Relaxed structures: P63mc BeO(11-20) on F-43m InSb(110)

3 cells of BeO(11-20) on 2 of InSb(110), with [1-100] along [1-10]; the film is strained by −0.3% and −0.9% in the plane and +0.4% along its normal. The learned potential PET-MAD placed the film on the substrate, for up to three pairs of terminations. DFT then relaxed up to 6 Å on each side of the interface, with the rest of the substrate held and the rest of the film rigid, and the same atoms of each slab alone.

The strained slab of P63mc BeO(11-20) alone (72 Be and 72 O atoms), relaxed in r2SCAN+rVV10:
144
Lattice="4.6157 0 0 0 13.055 0 0 0 28" pbc="T T F"
O 0.859 1.987 6.607
O 3.967 4.163 6.607
O 0.859 6.339 6.607
O 3.967 8.514 6.607
O 0.859 10.691 6.607
O 3.967 12.866 6.607
Be 0.713 0.487 6.782
Be 4.112 2.663 6.782
Be 0.713 4.838 6.782
Be 4.112 7.014 6.782
Be 0.713 9.19 6.782
Be 4.112 11.366 6.782
Be 3.168 0.372 7.877
O 3.19 2.018 7.914
Be 1.658 2.548 7.877
O 1.636 4.194 7.914
Be 3.168 4.723 7.877
O 3.19 6.37 7.914
Be 1.658 6.899 7.877
O 1.636 8.545 7.914
Be 3.168 9.075 7.877
O 3.19 10.721 7.914
Be 1.658 11.251 7.877
O 1.636 12.897 7.914
Be 0.872 0.376 9.291
O 0.884 2.02 9.277
Be 3.954 2.552 9.291
O 3.942 4.196 9.277
Be 0.872 4.728 9.291
O 0.884 6.372 9.277
Be 3.954 6.904 9.291
O 3.942 8.548 9.277
Be 0.872 9.08 9.291
O 0.884 10.724 9.277
Be 3.954 11.255 9.291
O 3.942 12.9 9.277
Be 3.183 0.375 10.62
O 3.186 2.019 10.625
Be 1.643 2.551 10.62
O 1.64 4.194 10.625
Be 3.183 4.727 10.62
O 3.186 6.37 10.625
Be 1.643 6.902 10.62
O 1.64 8.546 10.625
Be 3.183 9.079 10.62
O 3.186 10.722 10.625
Be 1.643 11.254 10.62
O 1.64 12.898 10.625
Be 0.876 0.376 11.97
O 0.879 2.019 11.97
Be 3.953 2.553 11.97
O 3.946 4.195 11.97
Be 0.876 4.728 11.97
O 0.879 6.37 11.97
Be 3.953 6.904 11.97
O 3.946 8.547 11.97
Be 0.876 9.08 11.97
O 0.879 10.722 11.97
Be 3.953 11.256 11.97
O 3.946 12.899 11.97
Be 3.183 0.376 13.32
O 3.187 2.019 13.32
Be 1.645 2.553 13.32
O 1.638 4.195 13.32
Be 3.183 4.728 13.32
O 3.187 6.37 13.32
Be 1.645 6.904 13.32
O 1.638 8.547 13.32
Be 3.183 9.08 13.32
O 3.187 10.722 13.32
Be 1.645 11.256 13.32
O 1.638 12.899 13.32
Be 0.876 0.376 14.671
O 0.879 2.019 14.671
Be 3.953 2.553 14.671
O 3.946 4.195 14.671
Be 0.876 4.728 14.671
O 0.879 6.37 14.671
Be 3.953 6.904 14.671
O 3.946 8.547 14.671
Be 0.876 9.08 14.671
O 0.879 10.722 14.671
Be 3.953 11.256 14.671
O 3.946 12.899 14.671
Be 3.183 0.376 16.021
O 3.187 2.019 16.021
Be 1.645 2.553 16.021
O 1.638 4.195 16.021
Be 3.183 4.728 16.021
O 3.187 6.37 16.021
Be 1.645 6.904 16.021
O 1.638 8.547 16.021
Be 3.183 9.08 16.021
O 3.187 10.722 16.021
Be 1.645 11.256 16.021
O 1.638 12.899 16.021
Be 0.876 0.376 17.371
O 0.879 2.019 17.371
Be 3.953 2.553 17.371
O 3.946 4.195 17.371
Be 0.876 4.728 17.371
O 0.879 6.37 17.371
Be 3.953 6.904 17.371
O 3.946 8.547 17.371
Be 0.876 9.08 17.371
O 0.879 10.722 17.371
Be 3.953 11.256 17.371
O 3.946 12.899 17.371
Be 3.178 0.38 18.697
O 3.192 2.02 18.713
Be 1.649 2.555 18.696
O 1.634 4.196 18.713
Be 3.178 4.731 18.697
O 3.192 6.372 18.713
Be 1.649 6.907 18.696
O 1.634 8.547 18.713
Be 3.178 9.083 18.697
O 3.192 10.724 18.713
Be 1.649 11.259 18.696
O 1.634 12.899 18.713
Be 0.859 0.372 20.104
O 0.882 2.015 20.071
Be 3.967 2.549 20.104
O 3.944 4.192 20.072
Be 0.859 4.724 20.104
O 0.882 6.367 20.071
Be 3.967 6.901 20.104
O 3.944 8.544 20.072
Be 0.859 9.076 20.104
O 0.882 10.719 20.071
Be 3.967 11.252 20.104
O 3.944 12.896 20.072
Be 3.021 0.484 21.2
Be 1.809 2.659 21.197
Be 3.021 4.836 21.2
Be 1.809 7.011 21.197
Be 3.021 9.187 21.2
Be 1.809 11.362 21.197
O 3.17 1.984 21.381
O 1.657 4.16 21.38
O 3.17 6.336 21.381
O 1.657 8.511 21.38
O 3.17 10.688 21.381
O 1.657 12.863 21.38
